Crystal record: SrCd5P4 (P-3m1)

SrCd5P4 was derived from SrMg5P4 (P-3m1; itself a constructed crystal) by replacing Mg by Cd.

The geometry is from r2SCAN (VASP, 450 eV cutoff) under symmetry constraints. Single-point runs followed with the hybrid HSE06 (VASP). Values from PBEsol (GPAW) and the machine-learned potential MACE-MPA-0 follow a separate relaxation.

Computing times, on virtual CPUs of a shared Intel Xeon server
Method | k-points | One run
r2SCAN (VASP) | 9×9×3 | not given
r2SCAN (GPAW) | 9×9×3 | 2.4 min on 8 CPUs
PBEsol (GPAW) | 9×9×3 | 2.3 min on 2 CPUs
TPSS (VASP) | 9×9×3 | not given
HSE06 (VASP) | 10×10×4 | not given
HSEsol (VASP) | 5×5×2 | not given
MACE-MPA-0 | n/a | under 1 s on 1 CPU
One run is the wall time to compute the 10-atom cell from scratch, at fixed geometry with those k-points, plus any analysis of its bands, orbitals and charges, which differs between methods. HSE06 (VASP) takes its exact exchange from every second k-point along each axis.

A machine-learned potential finds that this structure, once disturbed, distorts and gains at least 21 meV per atom. The formation energy's elemental references include orthorhombic P. The density of states is a broadened average over interpolated bands, and can be 20% or more from the value at the Fermi level itself.

Trigonal, P-3m1 (No. 164), with a = 4.302 Å, c = 14.201 Å
Cd 1b (0, 0, 1/2), 2d (1/3, 2/3, 0.1917), 2d (2/3, 1/3, 0.3274)
P 2d (1/3, 2/3, 0.3898), 2d (2/3, 1/3, 0.1313)
Sr 1a (0, 0, 0)

Method | Band gap (eV) | Formation energy (eV/atom) | Volume per atom (Å³) | Density of states at E_F (states/eV per atom)
r2SCAN | 0.23 | −0.384 | 22.77 | n/a
HSE06 | 0.57 | n/a | n/a | n/a
PBEsol | 0.00 | −0.286 | 21.88 | 0.10
MACE-MPA-0 | n/a | −0.287 | 23.43 | n/a

At 0 K, MACE-MPA-0 finds a vibration that is very soft or unstable.